Relaxed structures from a DFT study of interstitial Fe at the 90° Shockley partial in Si (Fd-3m)

They can include metastable forms and reference structures, such as a clean host or a free molecule. Learned potentials proposed many of the starting structures, and made any amorphous part.

The defect in the dipole's cell (FeSi576, charge +1, net moment 3 μB), relaxed in r2SCAN:
577
Lattice="18.8602 -18.9094 0.0129 21.0645 18.9094 -0.0214 0 0 15.3992" pbc="T T T"
Si 19.643 -16.151 0.023
Si 21.831 -15.35 0.024
Si 15.074 -12.994 0.019
Si 21.739 -12.994 0.018
Si 17.296 -12.202 0.021
Si 23.925 -12.166 0.015
Si 10.552 -9.861 0.022
Si 17.263 -9.838 0.017
Si 23.898 -9.824 0.011
Si 19.489 -9.055 0.015
Si 19.518 -6.695 0.015
Si 26.121 -6.706 0.001
Si 8.261 -5.884 0.015
Si 15.072 -5.897 0.009
Si 21.746 -5.909 0.011
Si 28.338 -5.948 0.015
Si 28.361 -3.593 0.043
Si 8.186 -3.511 0.003
Si 15.169 -3.531 0.008
Si 21.848 -3.55 0.012
Si 3.681 -2.759 0.025
Si 17.443 -2.757 0.008
Si 24.086 -2.77 0.006
Si 17.742 -0.408 0.016
Si 1.084 0.396 0.035
Si 19.982 0.397 -0.003
Si 20.262 2.746 0.008
Si 34.02 2.715 0.019
Si 7.341 2.788 0.005
Si 13.746 2.893 0.019
Si 29.344 3.44 0.049
Si 22.512 3.543 0.009
Si 15.955 3.604 0.009
Si 36.232 3.552 0.009
Si 29.367 5.838 0.027
Si 16.017 5.939 0.012
Si 22.619 5.902 0.007
Si 31.614 6.647 0.005
Si 18.227 6.708 0.006
Si 24.863 6.679 0.012
Si 24.894 9.046 0.007
Si 11.644 9.058 -0.008
Si 18.25 9.055 0.007
Si 13.849 9.823 0.028
Si 20.457 9.847 0.002
Si 27.129 9.829 0.019
Si 20.424 12.202 0
Si 27.104 12.204 0.006
Si 16.023 12.933 -0.009
Si 22.632 12.993 -0.001
Si 22.538 15.352 -0.003
Si 18.107 16.131 -0.007
Si 30.581 -2.835 0.114
Si 3.35 -0.4 0.086
Si 7.631 0.425 0.076
Si 13.827 12.157 0.059
Si 13.352 0.611 0.266
Si 31.216 -0.582 0.772
Si 11.138 0.614 1.258
Si 33.435 -0.603 1.691
Si 11.721 -3.425 1.81
Si 10.58 2.865 1.763
Si 16.327 -16.145 1.948
Si 18.529 -15.345 1.949
Si 18.425 -12.989 1.943
Si 25.026 -12.962 1.926
Si 13.902 -12.253 1.944
Si 20.632 -12.201 1.941
Si 13.895 -9.861 1.935
Si 20.597 -9.846 1.937
Si 27.188 -9.822 1.909
Si 16.135 -9.063 1.944
Si 29.406 -9.097 1.926
Si 9.433 -9.04 1.948
Si 22.805 -9.049 1.938
Si 29.399 -6.775 1.932
Si 16.167 -6.687 1.945
Si 22.831 -6.7 1.936
Si 9.437 -6.636 1.935
Si 18.415 -5.909 1.941
Si 25.047 -5.924 1.93
Si 11.689 -5.824 1.873
Si 25.129 -3.574 1.937
Si 18.518 -3.546 1.943
Si 33.748 -2.908 1.928
Si 20.77 -2.755 1.934
Si 14.059 -2.702 1.912
Si 27.623 -0.454 1.91
Si 21.054 -0.404 1.912
Si 23.331 0.387 1.862
Si 37.713 0.405 1.921
Si 23.626 2.737 1.918
Si 4.077 2.759 1.938
Si 16.969 2.754 1.939
Si 32.742 3.389 1.939
Si 19.195 3.545 1.935
Si 25.918 3.491 1.921
Si 6.229 3.605 1.909
Si 12.714 3.727 1.924
Si 32.725 5.805 1.927
Si 19.299 5.9 1.931
Si 25.992 5.869 1.924
Si 12.736 6.034 1.933
Si 14.951 6.737 1.937
Si 21.523 6.696 1.931
Si 8.344 6.764 1.865
Si 28.269 9.031 1.942
Si 14.954 9.065 1.947
Si 21.557 9.056 1.929
Si 17.154 9.844 1.932
Si 23.781 9.845 1.93
Si 17.12 12.187 1.93
Si 23.757 12.21 1.927
Si 19.311 12.986 1.925
Si 25.98 13.008 1.931
Si 19.213 15.336 1.919
Si 21.398 16.142 1.92
Si 21.084 18.501 1.932
Si 31.585 -5.987 2.009
Si 4.835 -3.536 1.953
Si 27.344 -2.807 1.98
Si 7.058 -2.707 1.961
Si 14.532 -0.374 2.012
Si 4.481 0.412 2.006
Si 16.75 0.4 1.963
Si 30.391 2.659 2.039
Si 28.252 6.632 1.966
Si 31.55 -3.649 2.083
Si 6.794 -0.341 2.111
Si 29.816 0.356 2.377
Si 11.236 -0.344 3.466
Si 34.277 0.352 3.719
Si 9.47 3.68 3.698
Si 26.089 -9.078 3.842
Si 12.794 -6.631 3.829
Si 10.66 -2.65 3.758
Si 24.296 -0.411 3.826
Si 36.582 -0.418 3.797
Si 26.512 0.374 3.792
Si 33.994 2.714 3.839
Si 13.688 2.78 3.83
Si 22.526 3.538 3.845
Si 36.218 3.536 3.843
Si 22.631 5.902 3.849
Si 9.452 6.005 3.767
Si 24.877 6.683 3.847
Si 24.912 9.059 3.849
Si 22.621 12.984 3.85
Si 22.52 15.34 3.845
Si 18.107 16.143 3.841
Si 19.649 -16.148 3.874
Si 21.835 -15.345 3.875
Si 15.069 -13.008 3.864
Si 21.735 -12.995 3.867
Si 17.292 -12.213 3.866
Si 23.928 -12.199 3.861
Si 10.55 -9.869 3.868
Si 23.89 -9.857 3.859
Si 17.264 -9.849 3.863
Si 19.489 -9.063 3.862
Si 12.778 -9.031 3.852
Si 26.091 -6.751 3.855
Si 19.52 -6.703 3.86
Si 28.306 -6.051 3.858
Si 15.056 -5.871 3.868
Si 21.745 -5.909 3.859
Si 8.324 -5.804 3.868
Si 28.327 -3.746 3.881
Si 21.845 -3.554 3.856
Si 34.815 -3.616 3.885
Si 15.128 -3.494 3.873
Si 8.311 -3.389 3.858
Si 3.656 -2.768 3.869
Si 24.07 -2.765 3.855
Si 17.422 -2.744 3.869
Si 3.336 -0.408 3.875
Si 17.727 -0.395 3.922
Si 1.104 0.403 3.853
Si 13.433 0.423 3.904
Si 20.001 0.395 3.871
Si 20.275 2.746 3.856
Si 26.991 2.701 3.881
Si 7.297 2.89 3.86
Si 15.904 3.552 3.859
Si 29.359 5.827 3.922
Si 15.994 5.904 3.86
Si 31.611 6.637 3.861
Si 18.209 6.686 3.854
Si 11.643 6.771 3.853
Si 18.239 9.036 3.852
Si 11.638 9.092 3.859
Si 13.853 9.824 3.872
Si 20.446 9.836 3.854
Si 27.151 9.86 3.859
Si 13.835 12.151 3.901
Si 20.415 12.192 3.851
Si 27.147 12.252 3.851
Si 16.019 12.952 3.863
Si 30.453 -2.864 4.035
Si 29.327 3.429 3.988
Si 7.705 0.6 4.128
Si 29.898 -0.623 4.573
Si 9.909 0.605 5.127
Si 27.684 -0.623 5.537
Si 10.447 2.848 5.631
Si 11.711 -3.435 5.743
Si 33.415 -0.436 5.733
Si 37.704 0.396 5.719
Si 8.358 6.742 5.717
Si 16.304 -16.155 5.794
Si 18.511 -15.357 5.798
Si 18.415 -12.999 5.795
Si 25.024 -12.949 5.8
Si 13.944 -12.205 5.789
Si 20.624 -12.211 5.793
Si 20.587 -9.856 5.79
Si 13.917 -9.83 5.775
Si 27.195 -9.835 5.762
Si 22.795 -9.066 5.783
Si 29.4 -9.072 5.796
Si 9.431 -9.047 5.794
Si 16.152 -9.048 5.786
Si 29.398 -6.751 5.804
Si 16.181 -6.682 5.782
Si 22.814 -6.72 5.785
Si 9.435 -6.646 5.79
Si 25.024 -5.952 5.779
Si 31.6 -6.005 5.842
Si 18.425 -5.907 5.784
Si 11.682 -5.832 5.767
Si 4.819 -3.552 5.785
Si 25.082 -3.617 5.783
Si 18.531 -3.549 5.783
Si 27.289 -2.905 5.779
Si 20.78 -2.754 5.782
Si 33.704 -2.798 5.789
Si 7.028 -2.71 5.775
Si 14.019 -2.696 5.821
Si 21.064 -0.404 5.791
Si 4.318 0.405 5.828
Si 16.593 0.406 5.846
Si 23.301 0.403 5.772
Si 16.957 2.748 5.786
Si 4.08 2.769 5.787
Si 23.601 2.752 5.782
Si 19.192 3.537 5.777
Si 25.873 3.528 5.783
Si 32.863 3.513 5.796
Si 6.238 3.626 5.804
Si 12.66 3.581 5.756
Si 12.705 5.926 5.763
Si 19.297 5.896 5.778
Si 25.974 5.895 5.782
Si 32.787 5.885 5.781
Si 14.916 6.696 5.782
Si 21.524 6.686 5.775
Si 28.229 6.667 5.815
Si 14.936 9.037 5.793
Si 21.557 9.047 5.775
Si 28.259 9.052 5.791
Si 17.145 9.813 5.777
Si 23.781 9.833 5.775
Si 17.122 12.155 5.774
Si 23.752 12.198 5.772
Si 19.306 12.985 5.773
Si 25.972 12.993 5.774
Si 19.216 15.341 5.769
Si 21.404 16.144 5.77
Si 21.107 18.507 5.751
Si 31.579 -3.682 5.897
Si 6.527 -0.376 5.888
Si 14.269 -0.335 5.949
Si 30.64 2.683 5.895
Si 31.235 0.377 6.193
Si 9.816 -0.375 7.313
Si 26.761 0.337 7.537
Si 10.41 -2.683 7.6
Si 24.445 -0.414 7.64
Si 34.518 0.37 7.619
Si 9.466 3.671 7.59
Si 9.443 5.993 7.644
Si 19.643 -16.152 7.724
Si 21.831 -15.351 7.724
Si 15.074 -12.996 7.72
Si 21.739 -12.994 7.718
Si 17.295 -12.203 7.721
Si 23.924 -12.166 7.715
Si 10.551 -9.863 7.721
Si 17.263 -9.838 7.717
Si 23.898 -9.825 7.711
Si 12.787 -9.052 7.702
Si 19.488 -9.055 7.715
Si 26.106 -9.046 7.687
Si 12.815 -6.667 7.679
Si 19.518 -6.694 7.714
Si 26.126 -6.706 7.701
Si 8.26 -5.884 7.714
Si 15.071 -5.897 7.709
Si 21.746 -5.906 7.71
Si 28.338 -5.94 7.723
Si 28.384 -3.595 7.734
Si 34.813 -3.638 7.686
Si 8.186 -3.511 7.702
Si 15.168 -3.531 7.707
Si 21.849 -3.547 7.711
Si 3.68 -2.759 7.724
Si 17.442 -2.757 7.707
Si 24.083 -2.757 7.703
Si 17.741 -0.408 7.715
Si 36.726 -0.414 7.672
Si 1.082 0.395 7.739
Si 19.979 0.397 7.696
Si 20.261 2.746 7.707
Si 27.025 2.696 7.669
Si 34.02 2.706 7.721
Si 7.341 2.787 7.705
Si 13.747 2.893 7.718
Si 29.332 3.435 7.748
Si 22.509 3.544 7.706
Si 36.229 3.549 7.711
Si 15.956 3.605 7.708
Si 29.364 5.833 7.725
Si 16.016 5.941 7.708
Si 22.618 5.902 7.706
Si 31.611 6.646 7.704
Si 11.648 6.734 7.684
Si 18.228 6.708 7.704
Si 24.861 6.679 7.708
Si 24.893 9.046 7.706
Si 11.645 9.055 7.691
Si 18.249 9.054 7.706
Si 13.851 9.817 7.722
Si 20.457 9.846 7.7
Si 27.128 9.83 7.717
Si 20.423 12.202 7.699
Si 27.104 12.205 7.705
Si 16.023 12.936 7.69
Si 22.631 12.992 7.699
Si 22.536 15.351 7.697
Si 18.107 16.132 7.692
Si 3.348 -0.401 7.787
Si 7.632 0.425 7.776
Si 13.831 12.148 7.751
Si 30.595 -2.856 7.854
Si 13.353 0.611 7.965
Si 31.139 -0.616 8.372
Si 11.139 0.613 8.957
Si 33.338 -0.61 9.379
Si 11.721 -3.424 9.509
Si 10.581 2.864 9.462
Si 16.326 -16.148 9.648
Si 18.527 -15.347 9.649
Si 18.424 -12.99 9.643
Si 25.025 -12.964 9.626
Si 13.899 -12.255 9.643
Si 20.631 -12.201 9.641
Si 13.894 -9.862 9.634
Si 20.597 -9.845 9.636
Si 27.187 -9.828 9.607
Si 16.134 -9.063 9.643
Si 29.405 -9.106 9.626
Si 9.432 -9.039 9.647
Si 22.806 -9.047 9.637
Si 29.402 -6.787 9.628
Si 16.166 -6.687 9.645
Si 22.832 -6.697 9.634
Si 9.436 -6.635 9.634
Si 18.413 -5.909 9.64
Si 25.048 -5.917 9.626
Si 11.689 -5.823 9.573
Si 25.137 -3.566 9.627
Si 18.516 -3.546 9.643
Si 33.753 -2.901 9.629
Si 20.767 -2.754 9.632
Si 14.059 -2.701 9.612
Si 21.044 -0.403 9.616
Si 27.607 -0.436 9.569
Si 23.314 0.391 9.562
Si 37.704 0.4 9.626
Si 23.619 2.74 9.62
Si 4.077 2.757 9.638
Si 16.969 2.756 9.639
Si 32.737 3.386 9.636
Si 19.195 3.545 9.636
Si 25.91 3.498 9.612
Si 6.228 3.603 9.608
Si 12.715 3.726 9.623
Si 32.723 5.802 9.625
Si 19.299 5.9 9.631
Si 25.988 5.874 9.623
Si 12.737 6.033 9.632
Si 14.952 6.735 9.635
Si 21.522 6.695 9.631
Si 8.343 6.76 9.564
Si 28.268 9.034 9.64
Si 14.956 9.062 9.644
Si 21.556 9.055 9.629
Si 17.154 9.844 9.631
Si 23.781 9.844 9.629
Si 17.12 12.186 9.628
Si 23.756 12.209 9.627
Si 19.311 12.986 9.625
Si 25.979 13.007 9.63
Si 19.213 15.336 9.618
Si 21.397 16.141 9.62
Si 21.078 18.499 9.635
Si 31.596 -6.03 9.713
Si 4.834 -3.536 9.653
Si 27.353 -2.793 9.658
Si 7.058 -2.708 9.66
Si 14.533 -0.374 9.713
Si 4.481 0.411 9.705
Si 16.751 0.401 9.664
Si 30.387 2.65 9.732
Si 28.25 6.635 9.66
Si 31.587 -3.709 9.768
Si 6.794 -0.342 9.811
Si 29.79 0.347 10.006
Si 11.236 -0.344 11.165
Si 34.238 0.332 11.4
Si 26.493 0.411 11.43
Si 9.47 3.679 11.398
Si 26.089 -9.079 11.539
Si 26.091 -6.752 11.548
Si 12.794 -6.631 11.528
Si 28.307 -6.054 11.549
Si 24.072 -2.765 11.544
Si 10.66 -2.65 11.457
Si 24.288 -0.409 11.523
Si 36.559 -0.421 11.498
Si 33.988 2.702 11.534
Si 13.688 2.781 11.53
Si 22.526 3.539 11.548
Si 36.213 3.53 11.541
Si 9.451 6.003 11.466
Si 24.877 6.682 11.548
Si 24.912 9.059 11.55
Si 22.621 12.983 11.55
Si 22.52 15.339 11.545
Si 18.111 16.143 11.543
Si 19.649 -16.148 11.574
Si 21.835 -15.345 11.574
Si 15.065 -13.012 11.562
Si 21.735 -12.995 11.566
Si 17.29 -12.216 11.565
Si 23.927 -12.199 11.56
Si 10.55 -9.867 11.567
Si 17.263 -9.851 11.562
Si 23.89 -9.857 11.557
Si 19.488 -9.064 11.561
Si 12.779 -9.03 11.551
Si 19.519 -6.704 11.559
Si 15.056 -5.87 11.567
Si 21.744 -5.909 11.556
Si 8.323 -5.804 11.568
Si 28.34 -3.747 11.554
Si 21.844 -3.554 11.553
Si 34.822 -3.618 11.579
Si 15.128 -3.493 11.573
Si 8.311 -3.389 11.558
Si 3.656 -2.769 11.569
Si 17.422 -2.743 11.57
Si 3.337 -0.408 11.575
Si 17.727 -0.394 11.626
Si 1.105 0.403 11.55
Si 13.433 0.424 11.604
Si 20.001 0.395 11.577
Si 20.275 2.747 11.558
Si 26.989 2.726 11.577
Si 7.297 2.889 11.56
Si 15.904 3.553 11.56
Si 29.357 5.835 11.616
Si 15.994 5.904 11.561
Si 22.63 5.903 11.551
Si 31.611 6.639 11.557
Si 18.209 6.686 11.555
Si 11.644 6.767 11.553
Si 18.239 9.036 11.552
Si 11.64 9.086 11.558
Si 13.858 9.809 11.577
Si 20.446 9.836 11.554
Si 27.151 9.86 11.559
Si 13.844 12.131 11.605
Si 20.415 12.192 11.55
Si 27.147 12.252 11.551
Si 16.021 12.95 11.563
Si 30.484 -2.903 11.702
Si 29.323 3.439 11.67
Si 7.705 0.599 11.827
Si 29.94 -0.661 12.196
Si 9.909 0.604 12.827
Si 27.636 -0.663 13.137
Si 10.447 2.848 13.331
Si 11.711 -3.435 13.443
Si 33.404 -0.451 13.44
Si 37.703 0.395 13.408
Si 8.358 6.742 13.416
Si 21.107 18.507 13.447
Si 16.303 -16.156 13.491
Si 18.511 -15.358 13.497
Si 18.414 -13 13.494
Si 25.024 -12.949 13.499
Si 13.944 -12.206 13.487
Si 20.623 -12.212 13.492
Si 20.585 -9.857 13.489
Si 13.916 -9.83 13.474
Si 27.194 -9.835 13.46
Si 22.793 -9.069 13.482
Si 29.4 -9.075 13.494
Si 9.431 -9.046 13.494
Si 16.152 -9.049 13.485
Si 29.398 -6.754 13.496
Si 16.181 -6.682 13.481
Si 22.809 -6.724 13.482
Si 9.435 -6.645 13.49
Si 25.02 -5.963 13.473
Si 31.603 -6.018 13.541
Si 18.426 -5.908 13.484
Si 11.682 -5.832 13.467
Si 4.819 -3.553 13.484
Si 25.066 -3.631 13.476
Si 18.532 -3.549 13.482
Si 27.279 -2.939 13.457
Si 20.783 -2.754 13.481
Si 33.707 -2.81 13.487
Si 7.028 -2.71 13.475
Si 14.019 -2.696 13.521
Si 21.071 -0.405 13.496
Si 4.319 0.405 13.526
Si 16.592 0.406 13.548
Si 23.314 0.402 13.477
Si 16.956 2.748 13.487
Si 4.081 2.769 13.487
Si 23.603 2.752 13.485
Si 19.191 3.538 13.479
Si 25.875 3.528 13.489
Si 32.865 3.514 13.488
Si 6.238 3.626 13.504
Si 12.66 3.581 13.457
Si 12.705 5.926 13.464
Si 19.297 5.897 13.479
Si 25.975 5.895 13.486
Si 32.785 5.887 13.479
Si 14.916 6.693 13.487
Si 21.524 6.687 13.476
Si 28.23 6.667 13.514
Si 14.938 9.033 13.501
Si 21.557 9.047 13.476
Si 28.26 9.052 13.491
Si 17.146 9.812 13.478
Si 23.782 9.833 13.476
Si 17.123 12.153 13.473
Si 23.752 12.198 13.472
Si 19.307 12.984 13.474
Si 25.973 12.992 13.474
Si 19.217 15.341 13.469
Si 21.405 16.144 13.471
Si 31.584 -3.697 13.581
Si 6.528 -0.376 13.587
Si 14.269 -0.335 13.65
Si 30.632 2.702 13.575
Si 31.213 0.4 13.846
Fe 29.241 -0.712 14.883
Si 9.815 -0.375 15.013
Si 10.409 -2.683 15.3
Si 24.465 -0.433 15.339
Si 26.801 0.339 15.257
Si 34.534 0.385 15.296
Si 9.466 3.672 15.29
Si 9.443 5.995 15.343
Si 12.788 -9.051 15.402
Si 26.107 -9.046 15.386
Si 12.816 -6.666 15.378
Si 34.813 -3.642 15.386
Si 36.737 -0.413 15.366
Si 27.042 2.702 15.374
Si 11.647 6.736 15.384
